Relaxed structures from a DFT study of these cases:
- the reaction N-H* + HfCl4 → N-HfCl3* + HCl at a full inhibitor layer of acetic acid (bound by AcOH + NH2* → C2H3O2* + NH3; 4.3 per nm²), less one molecule per cell, on amorphous Si3N4 with 4.3 NH2 and 4.3 NH per nm²
- HfCl4 adsorbed on a full inhibitor layer of acetic acid (bound by AcOH + NH2* → C2H3O2* + NH3; 4.3 per nm²), less one molecule per cell, on amorphous Si3N4 with 4.3 NH2 and 4.3 NH per nm²
- the reaction [C2H3O2]* + HfCl4 → Cl* + [C2H3O2]HfCl3 at a full inhibitor layer of acetic acid (bound by AcOH + NH2* → C2H3O2* + NH3; 4.3 per nm²), less one molecule per cell, on amorphous Si3N4 with 4.3 NH2 and 4.3 NH per nm²
- the reaction [C2H3O2]* + HfCl4 → Cl* + [C2H3O2]HfCl3 at a full inhibitor layer of acetic acid (bound by AcOH + NH2* → C2H3O2* + NH3; 4.3 per nm²) on amorphous Si3N4 with 4.3 NH2 and 4.3 NH per nm²
- the reaction N-H* + HfCl4 → N-HfCl3* + HCl at a full inhibitor layer of acetic acid (bound by AcOH + NH2* → C2H3O2* + NH3; 4.3 per nm²) on amorphous Si3N4 with 4.3 NH2 and 4.3 NH per nm²
- HfCl4 adsorbed on a full inhibitor layer of acetic acid (bound by AcOH + NH2* → C2H3O2* + NH3; 4.3 per nm²) on amorphous Si3N4 with 4.3 NH2 and 4.3 NH per nm²

They can include metastable forms and reference structures, such as a clean host or a free molecule. Learned potentials proposed many of the starting structures, and made any amorphous part.

A slab (C10H33N41O10Si31), relaxed in r2SCAN+rVV10 with the first 39 atoms held:
125
Lattice="10.7284 0 0 0.5929 10.8538 0 0 0 25" pbc="T T F"
H 2.188 4.547 6
H 5.754 2.33 6.18
H 10.494 4.261 6.169
H 3.997 7.335 6.398
H 6.981 8.052 6.418
H 3.483 2.948 6.589
H 6.258 10.457 6.727
H 5.228 4.859 6.786
Si 1.007 4.577 6.898
H 1.956 8.568 7.009
H 10.335 1.802 7.179
N 3.734 6.919 7.282
Si 5.192 1.868 7.478
N 3.711 2.662 7.536
N 8.811 6.255 7.483
H 2.967 10.382 7.474
N 5.474 0.144 7.553
H 8.732 0.884 7.606
H 11.187 8.916 7.608
N 0.959 6.191 7.706
Si 7.428 7.49 7.714
N 8.138 0.096 7.828
Si 4.791 5.75 7.882
Si 2.231 7.385 7.867
N 10.335 8.554 8.019
N 1.193 3.546 8.275
Si 10.277 6.88 8.401
N 3.258 10.443 8.433
Si 10.619 2.415 8.501
N 6.178 6.616 8.522
Si 6.697 0.455 8.707
N 6.376 2.136 8.839
Si 2.889 3.427 8.774
Si 9.291 9.658 8.783
Si 8.696 4.95 8.914
N 7.897 8.588 8.904
N 9.094 3.269 8.985
N 3.942 4.813 9.137
N 2.371 7.853 9.543
Si 2.256 0.794 9.615
N 0.534 1.146 9.576
Si 3.478 9.261 9.64
Si 7.489 3.037 9.84
N 9.798 5.964 9.787
N 7.273 4.749 9.891
N 3.078 2.263 9.988
N 4.977 8.636 10.001
Si 6.626 8.928 10.014
Si 6.408 6.204 10.216
N 7.108 10.531 10.338
N 9.647 10.514 10.312
Si 3.929 5.086 10.83
N 3.401 10.561 10.811
Si 10.519 0.262 10.908
Si 1.988 7.078 11.111
N 6.985 7.62 11.118
N 5 6.287 11.232
N 2.303 5.341 11.281
Si 10.048 5.75 11.447
N 7.767 2.477 11.472
Si 8.428 10.293 11.503
Si 3.662 2.449 11.601
N 4.657 3.79 11.633
Si 4.756 7.953 11.646
N 0.955 9.684 11.631
N 0.399 7.051 11.746
N 10.514 4.101 11.807
N 3.063 8.022 12.135
N 4.738 1.248 12.153
N 10.46 1.36 12.293
Si 9.419 2.76 12.267
Si 1.441 4.233 12.329
N 8.97 8.82 12.338
Si 4.347 10.709 12.273
Si 10.648 8.555 12.439
Si 6.432 1.703 12.501
N 8.73 6.013 12.503
Si 7.929 7.488 12.52
N 2.215 2.698 12.551
H 4.896 4.102 12.571
N 5.212 9.283 12.688
N 7.273 0.276 12.86
Si 2.138 9.36 12.854
H 6.145 9.529 13
Si 1.271 1.399 13.211
H 8.57 5.327 13.228
N 2.909 10.849 13.311
H 7.567 0.022 13.797
O 6.266 2.725 13.824
O 9.039 3.242 13.812
O 1.308 4.943 13.862
O 6.974 7.377 13.878
N 0.872 8.777 13.882
O 3.515 5.192 14.186
C 2.373 5.336 14.573
H 0.973 8.082 14.606
O 0.823 1.839 14.734
C 5.579 2.311 14.929
O 5.14 1.194 15.041
C 8.891 2.685 15.04
C 6.812 8.178 14.964
O 8.608 1.532 15.222
H 4.876 7.327 15.235
O 7.494 9.146 15.171
H 5.484 4.373 15.524
C 5.709 7.681 15.843
H 2.865 0.238 15.869
C 1.486 1.825 15.924
H 8.548 4.604 15.913
C 2.012 5.948 15.891
H 0.977 6.282 15.915
C 5.468 3.38 15.968
C 9.13 3.702 16.111
H 10.188 3.975 16.088
H 2.696 6.764 16.12
H 1.796 10.573 16.143
C 1.939 0.482 16.394
H 6.074 6.826 16.418
O 1.636 2.853 16.533
H 4.553 3.23 16.538
H 5.405 8.468 16.527
H 6.316 3.272 16.649
H 2.129 5.173 16.651
H 8.882 3.288 17.084
H 2.13 0.522 17.463

A slab (C10Cl4H33HfN41O10Si31), relaxed in r2SCAN+rVV10 with the first 39 atoms held:
130
Lattice="10.7284 0 0 0.5929 10.8538 0 0 0 27.5" pbc="T T F"
H 2.188 4.547 6
H 5.754 2.33 6.18
H 10.494 4.261 6.169
H 3.997 7.335 6.398
H 6.981 8.052 6.417
H 3.483 2.948 6.589
H 6.258 10.457 6.727
H 5.228 4.859 6.786
Si 1.007 4.577 6.898
H 1.956 8.568 7.009
H 10.335 1.802 7.178
N 3.734 6.919 7.282
Si 5.192 1.868 7.478
N 3.711 2.662 7.536
N 8.811 6.255 7.483
H 2.967 10.382 7.474
N 5.474 0.144 7.553
H 8.732 0.884 7.605
H 11.187 8.916 7.608
N 0.959 6.191 7.706
Si 7.428 7.49 7.714
N 8.138 0.096 7.828
Si 4.791 5.75 7.882
Si 2.231 7.385 7.867
N 10.335 8.554 8.019
N 1.193 3.546 8.275
Si 10.277 6.88 8.401
N 3.258 10.443 8.433
Si 10.619 2.415 8.501
N 6.178 6.616 8.522
Si 6.697 0.455 8.707
N 6.376 2.136 8.839
Si 2.889 3.427 8.774
Si 9.291 9.658 8.783
Si 8.696 4.95 8.914
N 7.897 8.588 8.904
N 9.094 3.269 8.985
N 3.942 4.813 9.137
N 2.371 7.853 9.543
Si 2.263 0.796 9.613
N 0.549 1.163 9.579
Si 3.48 9.262 9.636
N 9.804 5.951 9.791
Si 7.479 3.039 9.85
N 7.273 4.747 9.89
N 3.085 2.263 9.984
N 4.98 8.645 10.036
Si 6.639 8.915 10.039
Si 6.412 6.2 10.216
N 7.117 10.528 10.33
N 9.659 10.565 10.286
Si 3.928 5.082 10.832
N 3.408 10.559 10.802
Si 10.526 0.293 10.909
Si 1.974 7.067 11.107
N 7.041 7.577 11.085
N 4.998 6.29 11.234
N 2.292 5.33 11.271
N 7.733 2.511 11.511
Si 10.039 5.778 11.455
Si 8.452 10.331 11.474
Si 3.671 2.448 11.592
N 4.663 3.792 11.645
Si 4.691 7.94 11.644
N 0.968 9.707 11.608
N 0.395 7.067 11.742
N 10.492 4.142 11.924
N 4.748 1.236 12.104
N 3.027 7.996 12.151
Si 4.37 10.701 12.245
N 10.46 1.394 12.3
Si 9.388 2.781 12.307
N 8.986 8.862 12.269
Si 1.457 4.246 12.365
Si 10.648 8.588 12.414
Si 6.427 1.648 12.529
N 2.222 2.697 12.548
N 8.728 6.063 12.526
Si 7.94 7.557 12.504
H 4.811 4.112 12.603
N 5.267 9.275 12.612
N 7.43 0.342 12.859
Si 2.13 9.372 12.852
Si 1.289 1.4 13.227
N 2.937 10.841 13.302
H 8.973 5.715 13.443
H 5.425 9.185 13.606
H 6.958 4.712 13.674
H 8.006 10.656 13.721
O 8.946 3.03 13.909
O 1.444 4.941 13.907
O 7.07 7.605 13.927
N 0.846 8.821 13.864
O 6.111 2.395 14.011
O 3.681 5.021 14.104
C 2.579 5.137 14.604
H 0.887 8.187 14.648
C 7.321 4.671 14.693
O 5.235 0.482 14.828
C 8.419 3.694 14.899
C 5.443 1.667 14.953
H 7.696 5.645 15.005
C 7.216 8.394 15.035
O 8.056 9.248 15.126
Cl 0.834 1.863 15.165
H 6.516 4.439 15.383
H 5.251 7.791 15.637
H 4.585 3.419 15.814
O 8.87 3.505 16.036
C 2.35 5.479 16.035
C 5.022 2.472 16.132
H 1.655 6.313 16.13
C 6.21 8.053 16.085
H 1.869 4.63 16.528
H 3.296 5.705 16.521
Cl 9.705 6.453 16.471
H 6.561 7.174 16.633
H 4.316 1.898 16.725
H 5.895 2.702 16.748
H 6.11 8.884 16.778
O 0.28 3.514 17.867
Hf 9.13 4.626 17.93
H 10.593 0.39 18.229
H 1.43 1.259 18.175
Cl 6.778 4.816 18.18
C 10.434 2.486 18.358
C 0.441 1.227 18.621
O 9.19 2.587 18.629
H 0.528 1.092 19.7
Cl 9.748 5.618 19.954

A slab (C8ClH30N41O8Si31), relaxed in r2SCAN+rVV10 with the first 39 atoms held:
119
Lattice="10.7284 0 0 0.5929 10.8538 0 0 0 27.5" pbc="T T F"
H 2.188 4.547 6
H 5.754 2.33 6.18
H 10.494 4.261 6.169
H 3.997 7.335 6.398
H 6.981 8.052 6.417
H 3.483 2.948 6.589
H 6.258 10.457 6.727
H 5.228 4.859 6.786
Si 1.007 4.577 6.898
H 1.956 8.568 7.009
H 10.335 1.802 7.178
N 3.734 6.919 7.282
Si 5.192 1.868 7.478
N 3.711 2.662 7.536
N 8.811 6.255 7.483
H 2.967 10.382 7.474
N 5.474 0.144 7.553
H 8.732 0.884 7.605
H 11.187 8.916 7.608
N 0.959 6.191 7.706
Si 7.428 7.49 7.714
N 8.138 0.096 7.828
Si 4.791 5.75 7.882
Si 2.231 7.385 7.867
N 10.335 8.554 8.019
N 1.193 3.546 8.275
Si 10.277 6.88 8.401
N 3.258 10.443 8.433
Si 10.619 2.415 8.501
N 6.178 6.616 8.522
Si 6.697 0.455 8.707
N 6.376 2.136 8.839
Si 2.889 3.427 8.774
Si 9.291 9.658 8.783
Si 8.696 4.95 8.914
N 7.897 8.588 8.904
N 9.094 3.269 8.985
N 3.942 4.813 9.137
N 2.371 7.853 9.543
Si 2.261 0.793 9.618
N 0.54 1.15 9.585
Si 3.484 9.259 9.634
Si 7.493 3.037 9.832
N 9.798 5.961 9.787
N 7.268 4.742 9.876
N 3.084 2.262 9.987
N 4.978 8.63 10.02
Si 6.634 8.918 10.038
Si 6.418 6.198 10.214
N 7.108 10.529 10.344
N 9.648 10.523 10.312
Si 3.931 5.089 10.828
N 3.421 10.557 10.806
Si 10.523 0.26 10.913
Si 1.964 7.068 11.105
N 7.044 7.584 11.088
N 5.008 6.288 11.237
N 2.297 5.334 11.267
Si 10.029 5.746 11.446
N 7.771 2.497 11.467
Si 8.43 10.299 11.509
Si 3.669 2.451 11.599
N 4.656 3.797 11.637
Si 4.696 7.937 11.639
N 0.968 9.678 11.616
N 10.508 4.099 11.81
N 11.111 7.044 11.755
N 3.031 7.991 12.144
N 4.751 1.257 12.151
N 10.471 1.358 12.315
Si 9.416 2.76 12.27
Si 1.437 4.228 12.311
N 8.982 8.838 12.345
Si 4.384 10.704 12.254
Si 10.652 8.561 12.442
Si 6.443 1.712 12.489
N 2.217 2.698 12.541
N 8.689 5.982 12.487
Si 7.951 7.494 12.498
H 4.886 4.105 12.579
N 5.26 9.274 12.601
N 7.324 0.316 12.859
Si 2.143 9.363 12.853
Si 1.301 1.393 13.223
H 8.752 5.454 13.349
N 2.943 10.838 13.302
H 5.706 9.195 13.503
H 7.706 0.165 13.783
O 6.236 2.713 13.832
O 9.026 3.236 13.815
O 1.308 4.922 13.851
O 7.039 7.606 13.913
N 0.868 8.812 13.876
O 3.514 5.156 14.21
C 2.37 5.245 14.599
H 0.913 8.198 14.673
C 5.644 2.191 14.94
O 5.374 1.02 15.049
C 8.78 2.752 15.049
C 7.657 7.646 15.117
Cl 0.925 1.862 15.193
O 8.47 1.614 15.284
O 8.819 7.345 15.256
H 5.469 4.228 15.629
H 9.868 4.35 15.936
H 8.134 4.589 15.896
C 5.392 3.212 16.006
C 1.976 5.691 15.975
H 1.044 6.256 15.956
H 6.529 9.175 16.045
C 8.913 3.842 16.068
H 5.791 7.581 16.145
C 6.741 8.113 16.201
H 4.399 3.039 16.422
H 2.778 6.264 16.433
H 1.796 4.793 16.574
H 6.118 3.047 16.805
H 8.823 3.435 17.072
H 7.208 7.979 17.172

A molecule (C2Cl3H3HfO2), relaxed in r2SCAN+rVV10:
11
C2Cl3H3HfO2
C 1.378 -1.616 0.142
C 0.39 -0.514 0.07
O 0.672 0.577 -0.553
O -0.757 -0.584 0.603
H 2.299 -1.238 0.587
H 1.625 -1.933 -0.873
H 0.986 -2.449 0.716
Hf -1.228 1.435 -0.123
Cl -3.097 0.738 -1.293
Cl -1.702 2.235 1.994
Cl -0.565 3.35 -1.271

A slab (C8Cl4H32HfN42O8Si31), relaxed in r2SCAN+rVV10 with the first 39 atoms held:
126
Lattice="10.7284 0 0 0.5929 10.8538 0 0 0 25" pbc="T T F"
H 2.188 4.547 6
H 5.754 2.33 6.18
H 10.494 4.261 6.169
H 3.997 7.335 6.398
H 6.981 8.052 6.418
H 3.483 2.948 6.589
H 6.258 10.457 6.727
H 5.228 4.859 6.786
Si 1.007 4.577 6.898
H 1.956 8.568 7.009
H 10.335 1.802 7.179
N 3.734 6.919 7.282
Si 5.192 1.868 7.478
N 3.711 2.662 7.536
N 8.811 6.255 7.483
H 2.967 10.382 7.474
N 5.474 0.144 7.553
H 8.732 0.884 7.606
H 11.187 8.916 7.608
N 0.959 6.191 7.706
Si 7.428 7.49 7.714
N 8.138 0.096 7.828
Si 4.791 5.75 7.882
Si 2.231 7.385 7.867
N 10.335 8.554 8.019
N 1.193 3.546 8.275
Si 10.277 6.88 8.401
N 3.258 10.443 8.433
Si 10.619 2.415 8.501
N 6.178 6.616 8.522
Si 6.697 0.455 8.707
N 6.376 2.136 8.839
Si 2.889 3.427 8.774
Si 9.291 9.658 8.783
Si 8.696 4.95 8.914
N 7.897 8.588 8.904
N 9.094 3.269 8.985
N 3.942 4.813 9.137
N 2.371 7.853 9.543
Si 2.256 0.793 9.619
N 0.536 1.144 9.576
Si 3.478 9.263 9.64
Si 7.49 3.035 9.848
N 9.806 5.952 9.784
N 7.273 4.745 9.887
N 3.082 2.259 9.986
N 4.973 8.647 10.03
Si 6.631 8.922 10.031
Si 6.419 6.202 10.215
N 7.11 10.53 10.333
N 9.656 10.507 10.315
Si 3.945 5.08 10.83
N 3.387 10.555 10.823
Si 10.512 0.284 10.918
Si 1.982 7.054 11.091
N 7.02 7.598 11.091
N 5.006 6.29 11.234
N 2.312 5.332 11.264
Si 10.041 5.738 11.448
N 7.755 2.477 11.479
Si 8.427 10.303 11.502
Si 3.686 2.446 11.592
N 4.683 3.785 11.624
Si 4.714 7.94 11.646
N 0.394 7.049 11.715
N 0.928 9.713 11.701
N 10.544 4.114 11.841
N 3.027 7.993 12.14
N 4.743 1.24 12.153
N 10.479 1.383 12.291
Si 9.401 2.794 12.34
Si 1.467 4.24 12.334
N 8.957 8.826 12.34
Si 4.364 10.702 12.276
Si 10.617 8.535 12.394
Si 6.442 1.689 12.502
N 2.245 2.697 12.548
N 8.735 6.021 12.499
Si 7.917 7.483 12.516
H 4.927 4.095 12.564
N 5.246 9.277 12.63
N 7.37 0.331 12.863
Si 2.142 9.341 12.865
Si 1.294 1.406 13.17
H 8.511 5.339 13.217
N 2.905 10.836 13.332
H 5.652 9.191 13.553
H 8.027 10.737 13.771
O 6.24 2.652 13.866
N 8.99 3.199 13.939
O 1.443 4.875 13.904
O 7.019 7.591 13.912
N 0.876 8.573 13.903
O 3.669 5.124 14.11
H 1.16 7.613 14.112
H 8.034 3.35 14.225
H 9.63 3.797 14.442
C 2.584 4.98 14.63
O 0.872 1.996 14.718
O 7.043 5.489 14.723
C 6.796 6.658 14.883
O 5.33 0.943 15.02
C 5.69 2.094 14.989
O 0.386 0.036 15.576
C 0.362 1.267 15.671
Cl 8.874 9.946 15.699
H 5.14 3.984 15.776
H 5.373 7.901 15.873
C 5.615 3.064 16.117
C 2.368 4.838 16.099
Cl 10.056 6.76 16.069
C 6.232 7.272 16.114
Hf 11.041 8.943 16.151
H 2.374 3.766 16.319
Cl 2.648 8.297 16.325
H 6.627 3.345 16.416
H 1.408 5.25 16.401
H 3.178 5.315 16.643
H 6.995 7.921 16.552
H 9.394 1.909 16.655
C 10.476 1.969 16.817
H 5.946 6.499 16.822
H 10.774 3.012 16.865
H 5.089 2.614 16.954
H 10.689 1.431 17.741
Cl 10.944 9.45 18.454

A slab (C8H32N42O8Si31), relaxed in r2SCAN+rVV10 with the first 39 atoms held:
121
Lattice="10.7284 0 0 0.5929 10.8538 0 0 0 25" pbc="T T F"
H 2.188 4.547 6
H 5.754 2.33 6.18
H 10.494 4.261 6.169
H 3.997 7.335 6.398
H 6.981 8.052 6.418
H 3.483 2.948 6.589
H 6.258 10.457 6.727
H 5.228 4.859 6.786
Si 1.007 4.577 6.898
H 1.956 8.568 7.009
H 10.335 1.802 7.179
N 3.734 6.919 7.282
Si 5.192 1.868 7.478
N 3.711 2.662 7.536
N 8.811 6.255 7.483
H 2.967 10.382 7.474
N 5.474 0.144 7.553
H 8.732 0.884 7.606
H 11.187 8.916 7.608
N 0.959 6.191 7.706
Si 7.428 7.49 7.714
N 8.138 0.096 7.828
Si 4.791 5.75 7.882
Si 2.231 7.385 7.867
N 10.335 8.554 8.019
N 1.193 3.546 8.275
Si 10.277 6.88 8.401
N 3.258 10.443 8.433
Si 10.619 2.415 8.501
N 6.178 6.616 8.522
Si 6.697 0.455 8.707
N 6.376 2.136 8.839
Si 2.889 3.427 8.774
Si 9.291 9.658 8.783
Si 8.696 4.95 8.914
N 7.897 8.588 8.904
N 9.094 3.269 8.985
N 3.942 4.813 9.137
N 2.371 7.853 9.543
Si 2.258 0.796 9.614
N 0.538 1.139 9.562
Si 3.48 9.262 9.636
Si 7.493 3.033 9.835
N 9.8 5.96 9.785
N 7.271 4.74 9.884
N 3.08 2.264 9.993
N 4.978 8.644 10.029
Si 6.638 8.918 10.037
Si 6.422 6.199 10.214
N 7.107 10.53 10.344
N 9.645 10.513 10.317
Si 3.931 5.092 10.829
N 3.406 10.561 10.811
Si 10.52 0.269 10.901
Si 1.961 7.072 11.106
N 7.045 7.587 11.082
N 5.009 6.291 11.234
N 2.301 5.343 11.276
Si 10.03 5.751 11.448
N 7.76 2.462 11.46
Si 8.429 10.32 11.515
Si 3.662 2.454 11.611
N 4.654 3.797 11.638
Si 4.7 7.941 11.638
N 0.951 9.689 11.633
N 11.104 7.06 11.743
N 10.523 4.11 11.804
N 3.031 7.997 12.146
N 4.74 1.257 12.179
N 10.475 1.371 12.264
Si 9.412 2.784 12.301
Si 1.441 4.231 12.313
Si 4.368 10.706 12.257
Si 10.633 8.567 12.442
N 8.95 8.847 12.381
Si 6.44 1.721 12.486
N 8.712 6.002 12.501
Si 7.929 7.482 12.51
N 2.217 2.698 12.558
H 4.897 4.107 12.576
N 5.268 9.283 12.607
N 7.39 0.377 12.892
Si 2.132 9.36 12.852
Si 1.265 1.392 13.189
H 8.625 5.332 13.265
N 2.932 10.838 13.319
H 5.566 9.155 13.564
H 7.835 10.693 13.733
O 6.246 2.744 13.814
N 9.016 3.304 13.883
O 1.303 4.921 13.861
O 6.934 7.527 13.862
N 0.864 8.783 13.887
O 3.5 5.236 14.194
H 8.372 2.773 14.446
H 9.817 3.577 14.438
C 2.353 5.315 14.586
H 0.959 8.071 14.596
O 0.776 1.712 14.739
C 5.776 2.249 14.988
C 7.133 6.971 15.083
O 5.57 1.069 15.158
O 8.174 6.467 15.419
H 5.081 6.551 15.415
H 4.792 3.991 15.649
C 1.604 1.767 15.821
C 1.971 5.863 15.928
C 5.897 7.074 15.922
O 2.349 2.692 16.008
C 5.583 3.326 16.002
H 0.907 6.082 15.992
H 5.608 8.123 16.02
H 6.496 3.92 16.083
H 2.568 6.75 16.144
H 2.349 10.555 16.166
C 1.436 0.587 16.72
H 2.218 5.102 16.671
H 6.073 6.644 16.904
H 0.38 0.445 16.953
H 5.305 2.895 16.959
H 2.026 0.705 17.624

A slab (C8H32N42O8Si31), relaxed in r2SCAN+rVV10 with the first 39 atoms held:
121
Lattice="10.7284 0 0 0.5929 10.8538 0 0 0 25" pbc="T T F"
H 2.188 4.547 6
H 5.754 2.33 6.18
H 10.494 4.261 6.169
H 3.997 7.335 6.398
H 6.981 8.052 6.418
H 3.483 2.948 6.589
H 6.258 10.457 6.727
H 5.228 4.859 6.786
Si 1.007 4.577 6.898
H 1.956 8.568 7.009
H 10.335 1.802 7.179
N 3.734 6.919 7.282
Si 5.192 1.868 7.478
N 3.711 2.662 7.536
N 8.811 6.255 7.483
H 2.967 10.382 7.474
N 5.474 0.144 7.553
H 8.732 0.884 7.606
H 11.187 8.916 7.608
N 0.959 6.191 7.706
Si 7.428 7.49 7.714
N 8.138 0.096 7.828
Si 4.791 5.75 7.882
Si 2.231 7.385 7.867
N 10.335 8.554 8.019
N 1.193 3.546 8.275
Si 10.277 6.88 8.401
N 3.258 10.443 8.433
Si 10.619 2.415 8.501
N 6.178 6.616 8.522
Si 6.697 0.455 8.707
N 6.376 2.136 8.839
Si 2.889 3.427 8.774
Si 9.291 9.658 8.783
Si 8.696 4.95 8.914
N 7.897 8.588 8.904
N 9.094 3.269 8.985
N 3.942 4.813 9.137
N 2.371 7.853 9.543
Si 2.258 0.796 9.617
N 0.538 1.146 9.573
Si 3.478 9.263 9.638
Si 7.49 3.032 9.841
N 9.797 5.961 9.782
N 7.273 4.742 9.89
N 3.088 2.261 9.987
N 4.976 8.642 10.024
Si 6.635 8.92 10.033
Si 6.422 6.2 10.214
N 7.107 10.53 10.339
N 9.649 10.521 10.314
Si 3.939 5.085 10.831
N 3.4 10.559 10.816
Si 10.519 0.279 10.913
Si 1.971 7.065 11.103
N 7.037 7.591 11.084
N 5.012 6.289 11.241
N 2.311 5.338 11.277
Si 10.038 5.744 11.443
N 7.75 2.462 11.47
Si 8.431 10.316 11.504
Si 3.667 2.449 11.605
N 4.664 3.79 11.64
Si 4.705 7.944 11.635
N 0.948 9.694 11.639
N 11.111 7.054 11.726
N 10.529 4.103 11.786
N 3.034 7.995 12.143
N 4.736 1.25 12.179
N 10.468 1.373 12.289
Si 9.405 2.793 12.312
Si 1.442 4.224 12.306
Si 4.355 10.707 12.271
Si 10.64 8.554 12.427
N 8.959 8.844 12.365
Si 6.436 1.703 12.495
N 2.222 2.694 12.542
N 8.734 6.018 12.509
Si 7.936 7.488 12.505
H 4.888 4.096 12.585
N 5.258 9.285 12.611
N 7.388 0.357 12.885
Si 2.13 9.355 12.853
Si 1.271 1.409 13.218
H 8.568 5.339 13.247
N 2.912 10.838 13.329
H 5.613 9.176 13.551
H 7.804 10.661 13.713
O 6.232 2.68 13.863
N 8.992 3.272 13.883
O 1.293 4.892 13.859
O 7 7.598 13.893
N 0.873 8.736 13.877
H 8.064 3.262 14.269
O 3.493 5.056 14.267
H 9.652 3.777 14.455
H 1.003 7.977 14.531
H 9.413 0.51 14.644
O 0.924 1.946 14.739
C 2.344 5.097 14.663
C 6.742 6.715 14.89
C 5.764 2.103 15.007
O 7.335 5.676 15.027
O 5.566 0.913 15.09
H 4.694 7.088 15.202
C 9.892 0.547 15.625
C 10.732 1.774 15.724
H 4.863 3.868 15.744
H 11.116 10.513 15.694
C 5.627 7.195 15.764
H 5.756 8.248 16.017
C 5.555 3.098 16.095
C 1.936 5.346 16.078
H 1.154 6.106 16.124
H 6.497 3.607 16.308
H 9.146 0.547 16.415
H 1.488 4.425 16.467
O 10.672 2.589 16.608
H 2.791 5.639 16.68
H 5.568 6.586 16.662
H 5.174 2.599 16.981

A slab (C8H32N42O8Si31), relaxed in r2SCAN+rVV10 with the first 39 atoms held:
121
Lattice="10.7284 0 0 0.5929 10.8538 0 0 0 25" pbc="T T F"
H 2.188 4.547 6
H 5.754 2.33 6.18
H 10.494 4.261 6.169
H 3.997 7.335 6.398
H 6.981 8.052 6.418
H 3.483 2.948 6.589
H 6.258 10.457 6.727
H 5.228 4.859 6.786
Si 1.007 4.577 6.898
H 1.956 8.568 7.009
H 10.335 1.802 7.179
N 3.734 6.919 7.282
Si 5.192 1.868 7.478
N 3.711 2.662 7.536
N 8.811 6.255 7.483
H 2.967 10.382 7.474
N 5.474 0.144 7.553
H 8.732 0.884 7.606
H 11.187 8.916 7.608
N 0.959 6.191 7.706
Si 7.428 7.49 7.714
N 8.138 0.096 7.828
Si 4.791 5.75 7.882
Si 2.231 7.385 7.867
N 10.335 8.554 8.019
N 1.193 3.546 8.275
Si 10.277 6.88 8.401
N 3.258 10.443 8.433
Si 10.619 2.415 8.501
N 6.178 6.616 8.522
Si 6.697 0.455 8.707
N 6.376 2.136 8.839
Si 2.889 3.427 8.774
Si 9.291 9.658 8.783
Si 8.696 4.95 8.914
N 7.897 8.588 8.904
N 9.094 3.269 8.985
N 3.942 4.813 9.137
N 2.371 7.853 9.543
Si 2.26 0.796 9.615
N 0.54 1.143 9.567
Si 3.48 9.262 9.635
Si 7.492 3.033 9.838
N 9.8 5.957 9.784
N 7.271 4.741 9.886
N 3.081 2.265 9.995
N 4.976 8.638 10.026
Si 6.635 8.917 10.034
Si 6.419 6.198 10.212
N 7.105 10.529 10.34
N 9.646 10.523 10.314
Si 3.933 5.093 10.829
N 3.414 10.561 10.808
Si 10.525 0.269 10.907
Si 1.963 7.077 11.106
N 7.048 7.583 11.075
N 5.011 6.292 11.242
N 2.306 5.345 11.279
Si 10.04 5.741 11.443
N 7.754 2.468 11.468
Si 8.428 10.32 11.507
Si 3.664 2.454 11.612
N 4.658 3.797 11.636
Si 4.692 7.944 11.638
N 0.961 9.677 11.608
N 11.105 7.055 11.735
N 10.527 4.1 11.802
N 4.74 1.257 12.182
N 3.028 8 12.153
N 10.485 1.364 12.283
Si 9.406 2.767 12.319
Si 1.442 4.228 12.306
Si 4.365 10.707 12.259
Si 10.634 8.566 12.425
N 8.952 8.847 12.362
Si 6.441 1.711 12.492
N 8.723 6.007 12.5
Si 7.938 7.487 12.494
N 2.224 2.705 12.565
H 4.901 4.104 12.575
N 5.267 9.282 12.605
N 7.379 0.361 12.881
Si 2.124 9.371 12.859
Si 1.282 1.398 13.217
H 8.643 5.402 13.31
N 2.929 10.844 13.314
H 5.611 9.175 13.549
H 7.89 10.71 13.749
O 6.225 2.734 13.827
N 8.981 3.157 13.922
O 1.299 4.936 13.856
O 7.002 7.575 13.891
N 0.841 8.808 13.861
H 8.05 3.449 14.17
O 3.499 5.197 14.219
H 9.685 3.624 14.476
C 2.346 5.303 14.59
O 0.851 1.939 14.731
H 0.884 8.27 14.711
C 6.86 6.743 14.942
C 5.785 2.199 14.996
O 5.62 1.011 15.141
O 7.558 5.775 15.134
H 4.809 7.138 15.251
H 4.819 3.96 15.658
C 5.736 7.181 15.827
C 0.511 1.271 15.863
C 1.965 5.843 15.939
O 0.726 0.105 16.043
C 5.55 3.241 16.036
H 0.899 6.045 16.013
H 5.888 8.216 16.139
H 6.47 3.804 16.208
H 2.542 6.743 16.152
H 9.527 2.321 16.499
H 2.239 5.1 16.692
H 5.662 6.529 16.693
C 10.555 2.179 16.842
H 0.301 3.159 16.867
H 5.203 2.775 16.954
H 10.547 1.723 17.828
